Relaxed structures from a DFT study of the aqueous equilibrium [SnF4(OH)2]²⁻ + HF ⇌ [SnF5(OH)]²⁻ + H2O

They can include metastable forms and fragments. Learned potentials proposed many of the starting structures.

A dissolved species (5 F, 1 H, 1 O and 1 Sn atoms, charge -2, singlet), relaxed in B3LYP-D4 in a continuum of water:
8
pbc="F F F"
Sn -0.045 0.282 0.019
F 0.052 0.499 -1.991
F -2.017 0.706 -0.028
F 1.946 -0.077 0.074
F 0.342 2.256 0.158
F -0.108 0.243 2.042
O -0.493 -1.694 -0.124
H 0.324 -2.215 -0.15

A dissolved species with 12 outer waters (5 F, 25 H, 13 O and 1 Sn atoms, charge -2, singlet), relaxed in B3LYP-D4 in a continuum of water:
44
pbc="F F F"
Sn 1.268 -0.055 -1.363
F 1.414 -2.074 -1.096
F 1.266 1.931 -1.739
F 2.924 0.151 -0.22
F -0.282 -0.341 -2.624
F 2.486 -0.286 -2.946
O -0.032 0.165 0.144
H 0.317 -0.098 1.016
O 2.407 1.24 2.223
H 1.72 0.614 2.543
H 2.715 0.824 1.39
O 3.966 1.73 -4.013
H 3.437 0.994 -3.636
H 4.588 1.299 -4.616
O -2.601 -1.393 -1.594
H -1.764 -1.038 -1.962
H -3.156 -0.596 -1.42
O -1.13 4.086 1.342
H -1.119 4.303 2.286
H -0.191 3.843 1.123
O -4.049 0.896 -0.997
H -3.416 1.231 -0.309
H -4.863 0.691 -0.512
O 2.927 -3.737 -2.635
H 2.38 -3.143 -2.078
H 2.813 -4.613 -2.24
O -2.173 1.586 0.814
H -1.357 1.119 0.484
H -1.876 2.502 1.03
O 1.394 3.34 0.656
H 1.34 2.897 -0.216
H 1.703 2.632 1.269
O 0.444 -3.033 1.309
H 0.852 -2.737 0.47
H -0.523 -2.93 1.145
O 0.506 -0.725 2.875
H 0.585 -1.593 2.413
H -0.468 -0.579 2.945
O -2.252 -2.503 0.854
H -2.889 -3.23 0.912
H -2.373 -2.114 -0.056
O -2.27 -0.433 2.746
H -2.351 -1.185 2.115
H -2.314 0.361 2.166
